Relaxed structures from a DFT study of randomly placed Zr vacancies in ZrAl (Cmcm); 6.2 per 100 lattice sites, or 12% of the Zr sites

They can include metastable forms, forms that only their symmetry keeps from distorting, and reference structures, such as a clean host or a free molecule. Many lattices were held, and may come from another functional. Learned potentials proposed many of the starting structures, and made any amorphous part.

A periodic cell (96 Al and 84 Zr atoms), relaxed in PBEsol with the lattice free:
180
Lattice="-6.5632 10.8325 8.456 6.5544 10.8274 -8.4552 -13.0958 0.0043 -8.4382" pbc="T T T"
Zr -6.407 8.906 -13.857
Al -5.03 11.595 -13.734
Al -7.836 11.705 -13.58
Zr -8.13 7.146 -11.761
Al -7.979 10.025 -11.657
Zr -3.322 12.601 -11.666
Al -9.803 4.688 -11.599
Al -5.032 10.115 -11.621
Al -1.564 10.101 -11.604
Zr -9.855 12.501 -11.613
Al -9.976 15.443 -11.522
Zr -3.331 9.144 -9.561
Zr -9.776 9.158 -9.644
Al -7.95 11.61 -9.593
Al -1.673 11.608 -9.556
Zr -8.139 14.55 -9.58
Zr -8.134 3.635 -9.489
Zr -11.532 3.78 -9.51
Al -6.599 6.143 -9.532
Al -9.694 6.247 -9.527
Zr 0.075 9.131 -9.519
Al -11.532 11.519 -9.497
Al -5.124 11.747 -9.549
Al 1.964 11.732 -9.546
Zr -6.55 8.996 -9.409
Zr -11.38 14.371 -9.284
Al -9.924 16.89 -9.323
Al -13.657 15.258 -7.703
Zr -9.773 12.55 -7.558
Zr -8.042 18.017 -7.593
Zr -13.115 1.767 -7.515
Al -9.807 4.667 -7.452
Zr -11.567 7.058 -7.544
Zr -4.871 7.25 -7.486
Al -1.664 10.053 -7.454
Zr -0.018 12.577 -7.484
Al -13.282 4.65 -7.406
Al -6.373 4.625 -7.36
Zr -1.701 7.117 -7.415
Zr 1.508 7.17 -7.421
Al -8.282 10.043 -7.375
Al 1.685 10.113 -7.396
Al -4.897 10.158 -7.412
Zr -3.269 12.587 -7.425
Al -6.365 15.442 -7.362
Al -3.39 15.447 -7.413
Al -11.389 20.931 -7.409
Zr -9.757 1.758 -7.338
Al -3.539 4.664 -7.32
Zr -8.141 7.159 -7.323
Al -11.153 9.932 -7.3
Al 4.943 10.13 -7.306
Zr -13.021 12.416 -7.287
Zr -6.632 12.58 -7.237
Zr 3.348 12.588 -7.171
Al -9.181 15.3 -7.057
Zr -4.975 17.993 -7.057
Al -10.314 17.248 -5.732
Al -13.096 16.875 -5.487
Zr -11.485 3.629 -5.436
Al -9.951 6.155 -5.35
Zr -0.042 9.05 -5.356
Zr -11.508 14.458 -5.374
Al -6.426 6.213 -5.293
Zr -13.07 9.103 -5.282
Zr -3.263 9.073 -5.314
Al -1.611 11.545 -5.29
Al -14.803 11.558 -5.258
Al -11.248 11.587 -5.278
Al -8.375 11.55 -5.273
Al -4.821 11.644 -5.281
Al 1.503 11.581 -5.263
Zr -1.613 14.394 -5.253
Zr -14.824 14.481 -5.269
Zr 1.539 14.456 -5.309
Al -2.886 16.987 -5.277
Al -8.098 0.815 -5.225
Zr -8.229 3.71 -5.243
Al -12.977 6.166 -5.223
Al -0.187 6.187 -5.221
Zr -6.486 9.14 -5.248
Zr 3.288 9.15 -5.22
Al -6.998 17.033 -5.177
Al 0.058 17.065 -5.179
Zr -9.787 20.024 -5.224
Zr -6.47 19.969 -5.224
Zr -14.749 3.785 -5.107
Al -3.177 6.184 -5.13
Zr -4.799 14.635 -5.058
Al -9.688 15.667 -3.451
Al -3.651 4.386 -3.286
Zr -8.205 7.05 -3.286
Al -8.456 9.959 -3.256
Al -6.93 15.303 -3.274
Zr -4.86 17.856 -3.294
Al -0.164 4.625 -3.171
Al -6.428 4.692 -3.189
Zr -11.33 7.331 -3.209
Al -14.79 9.985 -3.165
Al 1.485 10.03 -3.181
Al -11.299 10.125 -3.189
Al -4.764 10.095 -3.175
Zr -6.55 12.434 -3.227
Zr -13.068 12.538 -3.235
Zr -16.346 12.633 -3.159
Al -13.168 15.465 -3.244
Zr -11.546 17.994 -3.2
Zr -6.43 1.826 -3.117
Al -12.766 4.57 -3.089
Al -10.036 4.664 -3.145
Zr 1.579 7.125 -3.11
Al -1.607 9.999 -3.128
Zr -3.228 12.597 -3.136
Zr -0.05 12.636 -3.123
Zr -9.766 12.76 -3.127
Al -4.768 20.901 -3.141
Zr -14.652 7.028 -3.046
Zr -4.98 7.241 -3.021
Al -2.899 15.442 -2.988
Al -0.018 15.531 -2.979
Zr -1.515 18.081 -2.967
Zr -8.198 3.619 -1.196
Zr -6.545 9.143 -1.201
Zr -11.409 14.575 -1.236
Zr -5.055 14.559 -1.239
Al -9.73 17.045 -1.179
Al -6.795 17.041 -1.223
Al -1.8 0.746 -1.057
Zr -1.827 3.541 -1.089
Al -3.136 6.134 -1.125
Al -0.372 6.211 -1.127
Zr -13.031 9.086 -1.09
Al -8.166 11.547 -1.108
Al -14.706 11.57 -1.053
Al -11.467 11.628 -1.061
Al -12.774 6.162 -1.036
Al -9.744 6.198 -0.984
Al -6.853 6.268 -0.982
Zr -16.368 8.971 -1.015
Zr -3.3 9.028 -0.986
Zr -9.829 9.058 -0.96
Al -1.601 11.544 -1.019
Al -17.913 11.64 -1.043
Al -4.908 11.634 -1.045
Al -3.406 17.033 -1.042
Zr -3.234 19.844 -0.963
Zr -0.069 20.052 -1.019
Zr -5.029 3.836 -0.885
Zr 0.044 9.061 -0.917
Zr -8.303 14.479 -0.921
Al 0.475 17.145 -0.875
Zr -4.913 7.154 0.961
Zr -9.776 12.585 0.962
Al -6.565 15.514 1.034
Al -3.38 15.472 1.005
Zr -1.691 18.076 1.035
Al -6.754 4.746 1.114
Al -3.263 4.683 1.145
Al -1.684 10.041 1.097
Al -14.686 10.073 1.091
Al -11.437 10.118 1.099
Al -8.112 10.069 1.052
Al -5.009 10.084 1.061
Zr -13.061 12.576 1.113
Zr -6.594 12.616 1.093
Zr -3.265 12.6 1.052
Zr -1.718 7.141 1.273
Zr -9.771 8.98 3.128
Zr -8.27 14.43 3.087
Al -3.389 17.05 3.138
Zr -6.576 9.134 3.244
Zr -3.371 9.059 3.17
Al -8.312 11.586 3.219
Al -4.913 11.618 3.194
Zr -4.979 14.529 3.221
Al -11.187 11.704 3.27
Al -3.554 6.217 3.352
Al -8.284 10.096 5.302
Al -4.887 10.069 5.333
Zr -6.574 12.57 5.333

A periodic cell (96 Al and 84 Zr atoms), relaxed in PBEsol with the lattice free:
180
Lattice="9.7954 -10.7528 -0.0036 9.8966 10.8491 -0.0054 -0.0075 -0.0013 16.9383" pbc="T T T"
Zr 11.496 -3.522 0.828
Zr 4.979 -3.59 0.901
Al 7.667 -0.941 0.903
Al 14.641 -0.84 0.948
Al 11.734 -0.713 0.947
Zr 3.162 1.771 0.88
Al 10.246 4.508 0.893
Al 13.19 4.756 0.949
Al 6.514 -6.09 1.007
Al 4.778 -0.775 1.048
Al 1.669 -0.662 1.024
Al 17.753 -0.66 1.03
Zr 9.801 1.578 1.025
Zr 8.276 7.098 0.991
Al 13.1 -6.1 1.122
Zr 13.162 1.923 1.096
Al 6.49 4.578 1.051
Zr 11.624 7.313 1.104
Zr 9.742 -9.068 1.17
Al 10.133 -6.163 1.165
Zr 8.295 -3.755 1.23
Al 7.744 0.853 2.934
Zr 9.789 -1.538 2.963
Zr 8.328 3.739 2.999
Zr 9.8 9.148 3.005
Al 13.299 -4.491 3.084
Al 4.84 0.773 3.139
Al 11.535 0.838 3.11
Al 14.861 0.773 3.129
Al 17.713 0.934 3.082
Zr 14.822 3.631 3.122
Al 6.456 6.162 3.076
Al 9.967 6.185 3.085
Al 13.31 6.225 3.134
Zr 8.192 -6.973 3.188
Al 6.418 -4.643 3.176
Al 10.124 -4.486 3.168
Zr 13.114 -1.631 3.244
Al 1.688 0.763 3.185
Zr 11.601 3.737 3.218
Zr 6.412 -1.793 3.27
Zr 3.231 -1.732 3.264
Zr 16.343 -1.747 3.272
Zr 4.981 3.601 3.278
Zr 9.704 -8.963 5.117
Zr 9.694 1.778 5.068
Al 10.12 -6.133 5.167
Al 12.953 -6.079 5.216
Zr 8.225 -3.699 5.191
Al 8.152 -0.728 5.207
Al 6.737 4.623 5.236
Zr 11.565 7.143 5.234
Zr 8.218 7.174 5.15
Al 6.475 -6.161 5.294
Zr 11.57 -3.464 5.338
Al 1.345 -0.819 5.333
Al 18.16 -0.671 5.282
Al 11.368 -0.617 5.256
Zr 3.236 1.767 5.331
Zr 13.118 1.773 5.313
Al 9.857 4.687 5.253
Al 13.273 4.705 5.287
Zr 14.785 -3.654 5.358
Zr 4.878 -3.576 5.382
Al 4.857 -0.711 5.369
Al 14.721 -0.724 5.37
Zr 6.523 1.732 5.365
Zr 16.395 1.78 5.398
Zr 8.269 -7.07 7.329
Zr 9.8 -1.772 7.301
Al 6.577 -4.605 7.405
Al 9.883 -4.612 7.352
Al 13.099 -4.552 7.442
Zr 3.163 -1.721 7.439
Zr 16.473 -1.679 7.441
Al 1.497 0.763 7.379
Al 8.298 0.771 7.423
Al 18.156 0.824 7.402
Zr 8.31 3.606 7.407
Zr 4.968 3.723 7.351
Zr 11.554 3.779 7.369
Al 6.718 6.143 7.382
Al 9.854 6.239 7.379
Al 13.149 6.236 7.449
Zr 11.476 -7.09 7.478
Zr 6.585 -1.66 7.46
Zr 12.99 -1.585 7.479
Al 4.858 0.812 7.469
Al 14.75 0.826 7.476
Al 11.146 0.93 7.454
Zr 14.787 3.704 7.463
Zr 9.794 -8.867 9.498
Al 6.593 -6.147 9.545
Al 13.153 -6.09 9.526
Al 9.821 -6.032 9.547
Zr 8.227 -3.609 9.473
Zr 14.848 -3.591 9.518
Al 4.817 -0.76 9.527
Al 14.765 -0.709 9.533
Al 18.319 -0.742 9.517
Zr 3.154 1.723 9.539
Zr 13.016 1.789 9.518
Al 6.694 4.624 9.525
Al 9.862 4.675 9.52
Zr 8.231 7.163 9.531
Zr 4.942 -3.652 9.589
Zr 11.403 -3.597 9.581
Al 1.417 -0.738 9.588
Al 8.36 -0.738 9.556
Al 11.218 -0.681 9.569
Zr 6.57 1.713 9.564
Zr 16.517 1.74 9.559
Al 13.171 4.716 9.554
Zr 11.466 7.221 9.551
Zr 6.568 -1.649 11.535
Zr 8.253 -7.227 11.583
Al 13.146 -4.546 11.621
Zr 13.028 -1.626 11.564
Al 4.832 0.77 11.634
Al 8.379 0.776 11.649
Al 14.722 0.873 11.606
Zr 4.991 3.654 11.594
Zr 11.529 3.686 11.596
Zr 11.475 -6.976 11.66
Al 6.785 -4.561 11.715
Zr 3.219 -1.672 11.717
Zr 16.416 -1.624 11.676
Al 11.27 0.816 11.715
Al 18.241 0.759 11.673
Al 1.485 0.904 11.723
Zr 14.827 3.829 11.746
Al 6.684 6.162 11.658
Al 9.823 6.156 11.68
Al 13.099 6.258 11.656
Al 9.675 -4.561 11.776
Zr 8.279 3.663 11.772
Zr 9.811 -1.734 11.975
Zr 14.799 -3.515 13.64
Zr 6.548 1.812 13.613
Al 13.248 -6.092 13.739
Zr 4.906 -3.709 13.745
Al 18.322 -0.845 13.686
Al 1.359 -0.68 13.732
Zr 16.404 1.76 13.666
Zr 13.138 1.906 13.728
Zr 11.422 7.365 13.66
Al 9.739 -6.198 13.791
Al 6.836 -6.135 13.787
Zr 11.582 -3.644 13.826
Al 5.062 -0.792 13.77
Al 14.554 -0.645 13.797
Al 6.495 4.666 13.805
Al 12.954 4.758 13.807
Al 7.844 -0.793 13.941
Zr 3.295 1.683 13.857
Al 10.133 4.576 13.867
Zr 8.212 7.004 13.93
Al 11.705 -0.753 13.951
Zr 9.728 1.627 13.993
Zr 16.442 -1.704 15.678
Zr 3.148 -1.61 15.74
Zr 14.901 3.855 15.719
Zr 11.562 -6.908 15.814
Al 9.67 -4.574 15.821
Al 6.869 -4.47 15.81
Al 18.031 0.816 15.83
Al 1.233 0.936 15.76
Al 13.078 6.328 15.816
Al 13.427 -4.553 15.914
Al 5.064 0.688 15.902
Al 11.643 0.912 15.917
Zr 4.935 3.491 15.895
Zr 8.225 3.804 15.869
Al 10.099 6.199 15.887
Zr 9.722 -1.615 15.975
Al 7.815 0.915 16.012
Al 14.943 0.92 15.968
Al 6.361 6.172 15.97
Zr 8.286 -7.209 16.052
Zr 9.815 9.079 16.067

A periodic cell (96 Al and 84 Zr atoms), relaxed in PBEsol with the lattice free:
180
Lattice="6.547 0.0518 -12.6473 13.1238 0.0379 8.4472 -1.7041 -16.1641 0.0299" pbc="T T T"
Zr 6.492 -8.994 -11.771
Al 6.433 -6.098 -11.646
Al 5.97 -12.681 -10.499
Zr 9.832 -1.629 -9.651
Al 6.288 -15.311 -9.618
Al 3.458 -15.222 -9.576
Al 5.056 -10.116 -9.62
Al 7.95 -9.854 -9.562
Zr 8.232 -6.988 -9.634
Al 9.81 -4.525 -9.581
Zr 4.903 -7.161 -9.485
Al 6.468 -4.575 -9.54
Zr 6.5 -1.713 -9.449
Zr 8.062 -14.272 -7.589
Al 11.196 -11.432 -7.633
Al 5.206 -11.594 -7.53
Al 8.197 -11.414 -7.479
Zr 3.32 -9.112 -7.526
Zr 9.778 -8.881 -7.533
Zr 11.46 -3.626 -7.457
Zr 8.171 -3.515 -7.501
Al 8.279 -0.636 -7.456
Al 3.192 -6.125 -7.412
Al 6.593 -6.037 -7.434
Al 9.712 -6.006 -7.378
Al 4.857 -0.667 -7.4
Al 11.387 -0.674 -7.435
Zr 4.871 -14.428 -7.259
Zr 11.43 -14.35 -7.311
Zr 6.539 -8.918 -7.334
Al 13.132 -6.078 -7.311
Zr 4.905 -3.591 -7.311
Zr 12.981 -8.929 -7.082
Al 15.089 -10.153 -5.468
Al 16.153 -15.311 -5.38
Al 13.287 -15.223 -5.35
Zr 3.368 -12.448 -5.363
Zr 12.95 -12.285 -5.367
Zr 4.916 -7.028 -5.385
Zr 6.582 -1.581 -5.368
Al 6.665 -15.318 -5.258
Al 9.606 -15.305 -5.302
Zr 9.763 -12.452 -5.258
Al 4.906 -9.957 -5.297
Al 8.229 -9.971 -5.282
Al 11.171 -9.942 -5.283
Zr 8.126 -7.138 -5.333
Al 3.16 -4.603 -5.267
Al 16.385 -4.619 -5.289
Zr 9.842 -1.709 -5.307
Zr 16.439 -1.71 -5.254
Zr 13.104 -1.563 -5.345
Al 3.079 -15.317 -5.222
Zr 6.598 -12.416 -5.24
Al 1.79 -9.954 -5.235
Zr 14.713 -7.09 -5.179
Zr 11.312 -7.008 -5.211
Al 6.782 -4.488 -5.231
Al 9.64 -4.531 -5.205
Al 12.948 -4.487 -5.181
Zr 3.278 -1.715 -5.207
Zr 16.862 -12.609 -4.442
Zr 4.893 -14.312 -3.255
Zr 11.417 -14.319 -3.3
Zr 13.067 -9 -3.338
Zr 4.911 -3.541 -3.266
Al 1.79 -11.515 -3.159
Al 14.577 -11.441 -3.157
Zr 6.589 -8.956 -3.187
Al 6.429 -6.104 -3.19
Zr 14.758 -3.565 -3.184
Zr 17.988 -3.51 -3.184
Al 5.046 -0.706 -3.15
Al 8.264 -0.75 -3.162
Al 11.471 -0.682 -3.179
Al 14.728 -0.631 -3.211
Al 18.096 -0.587 -3.197
Al 4.996 -11.425 -3.118
Al 8.165 -11.417 -3.063
Al 11.36 -11.403 -3.111
Zr 3.406 -8.961 -3.06
Zr 9.725 -8.91 -3.108
Al 3.476 -6.122 -3.08
Al 12.981 -6.08 -3.112
Al 16.426 -6.088 -3.147
Zr 1.634 -3.65 -3.078
Zr 8.155 -14.339 -2.987
Zr 14.652 -14.295 -3.023
Zr 16.296 -9.031 -3.018
Al 9.429 -6.046 -3.022
Zr 11.226 -3.626 -2.96
Zr 1.534 -14.444 -2.92
Zr 0.068 -12.353 -1.068
Zr 1.586 -7.072 -1.088
Zr 14.733 -7.075 -1.109
Al 3.386 -4.473 -1.06
Al 13.138 -4.538 -1.061
Zr 6.716 -2.031 -1.147
Zr 13.104 -1.694 -1.086
Zr 3.233 -1.535 -1.082
Zr 16.379 -1.533 -1.084
Al 3.426 -15.359 -1.028
Al 6.346 -15.383 -1.041
Al 9.956 -15.32 -0.992
Al 12.881 -15.29 -1.013
Zr 3.398 -12.433 -1.012
Zr 12.961 -12.405 -0.978
Zr 16.264 -12.298 -1.013
Al 1.763 -9.973 -1.026
Al 14.482 -9.906 -0.994
Al 11.376 -9.746 -0.96
Al 6.407 -4.902 -0.96
Al 16.421 -4.514 -1.048
Al 9.115 -4.299 -0.983
Al -0.53 -15.198 -0.884
Zr 6.551 -12.475 -0.913
Zr 9.763 -12.42 -0.938
Al 5.178 -9.865 -0.866
Al 8.183 -9.751 -0.86
Zr 11.255 -6.789 -0.93
Zr 9.964 -1.506 -0.904
Zr 14.726 -14.319 0.932
Al 6.344 -6.781 0.908
Al 9.128 -6.252 0.938
Al 3.506 -6.142 0.914
Zr 11.285 -3.836 0.947
Zr 1.583 -14.524 0.959
Zr 8.098 -14.484 0.974
Al 13.228 -6.055 1.043
Zr 1.586 -3.705 0.95
Zr 14.748 -3.483 1.015
Al 1.466 -0.793 0.99
Al 5.097 -0.754 0.979
Al 7.989 -0.74 1.01
Al 14.599 -11.44 1.139
Al 11.356 -11.296 1.142
Zr 3.358 -8.955 1.12
Zr 5.006 -3.586 1.093
Al 14.67 -0.619 1.142
Zr 4.877 -14.242 1.179
Zr 11.367 -14.239 1.227
Al 1.921 -11.633 1.223
Al 4.835 -11.456 1.33
Al 8.157 -11.277 1.301
Zr 13.016 -8.92 1.306
Al 11.766 -0.799 1.297
Al 5.717 -9.742 2.992
Zr 11.364 -6.89 2.952
Al 6.732 -4.802 3.041
Zr 9.705 -1.851 2.983
Al 3.278 -15.402 3.147
Zr 9.826 -12.571 3.095
Al 9.477 -4.719 3.086
Al 13.18 -4.492 3.133
Al 6.47 -15.451 3.182
Al 13.249 -15.149 3.223
Zr 6.569 -1.817 3.246
Zr 12.939 -12.22 3.336
Al 10.88 -9.738 3.289
Zr 8.113 -7.59 3.286
Zr 14.784 -7.091 3.267
Zr 4.877 -7.041 3.287
Al 9.217 -15.262 3.407
Zr 6.735 -12.622 3.37
Al 8.427 -10.448 4.298
Al 11.673 -0.865 5.035
Zr 11.311 -3.697 5.123
Zr 11.309 -14.282 5.237
Al 9.746 -6.233 5.221
Al 12.98 -6.145 5.205
Al 8.302 -0.747 5.242
Al 14.534 -0.649 5.206
Zr 13.077 -9.07 5.252
Al 11.114 -11.488 5.415
Zr 8.134 -3.619 5.388
Al 8.652 -13.133 5.703
Al 12.955 -4.616 7.312
Zr 13.032 -1.761 7.313
Al 11.3 -10.01 7.432
Zr 11.424 -7.167 7.356
